Relaxed structures from a DFT study of a vacancy of Si next to interstitial H in SiGe (F-43m); an ordered alloy

They can include metastable forms, forms that only their symmetry keeps from distorting, and reference structures, such as a clean host or a free molecule. Many lattices were held, and may come from another functional. Learned potentials proposed many of the starting structures, and made any amorphous part.

A supercell with the defect (108 Ge, 1 H and 107 Si atoms, net moment 1 μB), relaxed in HSE06:
216
Lattice="-0.0001 0 -16.6403 16.6402 0 0.0001 0 -16.6402 0" pbc="T T T"
Ge 2.785 -13.882 -16.625
Ge 8.317 -13.869 -16.638
Ge 13.877 -13.885 -16.622
Ge 0.034 -11.11 -16.612
Ge 5.531 -11.098 -16.627
Ge 0 -0.018 -16.633
Ge 5.557 -0.013 -16.638
Si 9.709 -12.478 -15.261
Si 6.945 -9.714 -15.269
Si 12.48 -9.715 -15.267
Si 4.162 -6.936 -15.258
Si 9.716 -6.949 -15.278
Si 15.238 -6.942 -15.276
Si 1.384 -4.166 -15.258
Si 6.938 -4.163 -15.26
Si 12.477 -4.205 -15.3
Si 4.161 -1.391 -15.254
Si 9.711 -1.39 -15.26
Si 15.248 -1.4 -15.252
Si 1.384 -15.261 -15.246
Si 6.937 -15.258 -15.249
Si 12.482 -15.263 -15.245
Si 4.159 -12.487 -15.234
Si 15.261 -12.487 -15.242
Si 1.403 -9.71 -15.235
Ge 5.558 -13.869 -13.854
Ge 11.096 -13.864 -13.87
Ge 8.326 -11.094 -13.869
Ge 13.865 -11.095 -13.869
Ge 5.559 -8.321 -13.882
Ge 11.099 -8.326 -13.877
Ge 16.625 -8.325 -13.881
Ge 8.331 -5.551 -13.886
Ge 13.862 -5.556 -13.883
Ge 2.771 -5.55 -13.871
Ge 0 -2.779 -13.867
Ge 5.549 -2.775 -13.87
Ge 11.097 -2.793 -13.893
Ge 2.776 -0.003 -13.864
Ge 8.327 -0.002 -13.865
Ge 13.868 -0.007 -13.86
Ge 0 -13.874 -13.85
Ge 2.779 -11.099 -13.842
Si 4.161 -15.253 -12.476
Si 15.248 -15.255 -12.467
Si 9.711 -15.247 -12.477
Si 1.379 -12.48 -12.464
Si 6.946 -12.477 -12.472
Si 12.478 -12.477 -12.478
Si 4.175 -9.706 -12.478
Si 9.71 -9.705 -12.482
Si 15.247 -9.706 -12.48
Si 1.374 -6.935 -12.493
Si 6.94 -6.934 -12.493
Si 12.478 -6.935 -12.485
Si 4.159 -4.16 -12.485
Si 9.709 -4.16 -12.492
Si 15.247 -4.163 -12.487
Si 1.386 -1.388 -12.479
Si 6.934 -1.385 -12.482
Si 12.477 -1.387 -12.48
Ge 5.549 -16.637 -11.091
Ge 11.097 -16.614 -11.074
Ge 2.774 -13.865 -11.086
Ge 8.334 -13.86 -11.079
Ge 13.861 -13.856 -11.079
Ge 5.562 -11.09 -11.085
Ge 11.098 -11.083 -11.087
Ge 16.625 -11.089 -11.08
Ge 2.765 -8.317 -11.111
Ge 8.322 -8.316 -11.098
Ge 13.863 -8.319 -11.092
Ge 5.55 -5.544 -11.107
Ge 11.093 -5.542 -11.102
Ge 16.635 -5.547 -11.098
Ge 2.774 -2.772 -11.095
Ge 8.325 -2.766 -11.101
Ge 13.866 -2.769 -11.098
Ge 0 0 -11.089
Si 1.384 -15.249 -9.701
Si 6.939 -15.247 -9.703
Si 12.477 -15.207 -9.662
Si 4.165 -12.476 -9.705
Si 9.717 -12.462 -9.685
Si 15.238 -12.471 -9.688
Si 1.385 -9.705 -9.709
Si 6.94 -9.695 -9.7
Si 12.475 -9.695 -9.694
Si 4.151 -6.928 -9.725
Si 9.702 -6.923 -9.714
Si 15.251 -6.933 -9.705
Si 1.381 -4.156 -9.711
Si 6.932 -4.15 -9.717
Si 12.477 -4.152 -9.715
Si 4.159 -1.382 -9.707
Si 9.709 -1.375 -9.706
Si 15.248 -1.38 -9.704
Ge 2.772 -16.636 -8.317
Ge 8.331 -16.621 -8.315
Ge 13.862 -16.624 -8.311
Ge 5.55 -13.863 -8.316
Ge 16.634 -13.857 -8.314
Ge 2.771 -11.092 -8.322
Ge 8.324 -11.082 -8.304
Ge 13.859 -11.072 -8.292
Ge 0.001 -8.313 -8.316
Ge 5.528 -8.314 -8.335
Ge 11.08 -8.301 -8.32
Ge 2.773 -5.537 -8.33
Ge 8.31 -5.535 -8.331
Ge 13.865 -5.535 -8.332
Ge 5.55 -2.759 -8.323
Ge 11.093 -2.766 -8.325
Ge 16.635 -2.769 -8.319
Ge 11.107 -13.783 -8.237
Si 6.897 -6.91 -6.956
Si 4.162 -15.249 -6.931
Si 9.717 -15.229 -6.917
Si 15.239 -15.232 -6.926
Si 1.386 -12.476 -6.932
Si 6.936 -12.47 -6.926
Si 4.156 -9.704 -6.937
Si 9.696 -9.67 -6.911
Si 15.244 -9.689 -6.912
Si 1.391 -6.929 -6.938
Si 12.48 -6.927 -6.939
Si 9.702 -4.153 -6.944
Si 15.251 -4.162 -6.934
Si 4.151 -4.142 -6.939
Si 1.374 -1.374 -6.933
Si 6.941 -1.373 -6.933
Si 12.478 -1.382 -6.932
Si 12.468 -12.326 -6.787
Ge 8.268 -8.289 -5.576
Ge 0 -5.553 -5.554
Ge 5.528 -5.531 -5.553
Ge 11.079 -5.547 -5.565
Ge 2.765 -2.756 -5.55
Ge 8.321 -2.768 -5.551
Ge 5.56 -16.625 -5.545
Ge 11.099 -16.631 -5.54
Ge 16.625 -16.626 -5.542
Ge 2.771 -13.867 -5.545
Ge 8.336 -13.836 -5.538
Ge 13.859 -13.834 -5.526
Ge 0 -11.089 -5.542
Ge 5.537 -11.09 -5.546
Ge 2.772 -8.318 -5.549
Ge 13.818 -8.327 -5.541
Ge 13.863 -2.775 -5.548
Ge 11.091 -10.828 -5.342
Si 1.404 -15.272 -4.157
Si 6.946 -15.238 -4.153
Si 12.48 -15.241 -4.152
Si 4.158 -12.483 -4.159
Si 1.392 -9.708 -4.159
Si 6.926 -9.703 -4.163
Si 9.695 -6.955 -4.195
Si 15.243 -6.956 -4.178
Si 4.156 -6.93 -4.163
Si 1.385 -4.159 -4.163
Si 6.938 -4.166 -4.171
Si 12.475 -4.172 -4.172
Si 4.174 -1.389 -4.161
Si 9.71 -1.385 -4.162
Si 15.247 -1.387 -4.16
Si 15.308 -12.517 -4.143
Si 9.72 -12.422 -4.141
H 13.141 -10.266 -3.606
Ge 11.091 -8.525 -3.039
Ge 8.326 -16.638 -2.773
Ge 13.865 -16.638 -2.771
Ge 0.036 -13.896 -2.757
Ge 5.531 -13.88 -2.769
Ge 11.091 -13.847 -2.772
Ge 2.775 -11.096 -2.77
Ge 8.277 -11.111 -2.755
Ge -0.001 -8.327 -2.778
Ge 5.537 -8.321 -2.776
Ge 8.323 -5.563 -2.785
Ge 13.858 -5.575 -2.794
Ge 2.771 -5.545 -2.775
Ge 5.56 -2.781 -2.776
Ge 11.098 -2.779 -2.783
Ge 16.625 -2.787 -2.778
Ge 2.779 -0.024 -2.768
Ge 13.973 -11.179 -2.692
Si 12.467 -7.079 -1.541
Si 4.159 -15.273 -1.38
Si 15.261 -15.265 -1.38
Si 9.709 -15.247 -1.388
Si 1.407 -12.493 -1.374
Si 6.904 -12.496 -1.371
Si 12.492 -12.503 -1.364
Si 4.158 -9.708 -1.384
Si 9.719 -9.723 -1.444
Si 15.306 -9.726 -1.352
Si 1.385 -6.936 -1.392
Si 6.935 -6.94 -1.396
Si 4.164 -4.162 -1.39
Si 9.717 -4.182 -1.405
Si 15.238 -4.179 -1.396
Si 1.379 -1.404 -1.387
Si 6.946 -1.395 -1.39
Si 12.479 -1.39 -1.39
Ge 11.106 -5.63 -0.084
Ge 11.096 -16.638 -0.003
Ge 11.091 -11.093 -0.021
Ge 2.771 -8.322 0
Ge 8.335 -8.328 -0.03
Ge 13.858 -8.34 -0.035
Ge 5.55 -5.55 -0.003
Ge 16.633 -5.554 -0.01
Ge 2.773 -2.781 -0.002
Ge 8.334 -2.788 -0.007
Ge 13.861 -2.789 -0.011
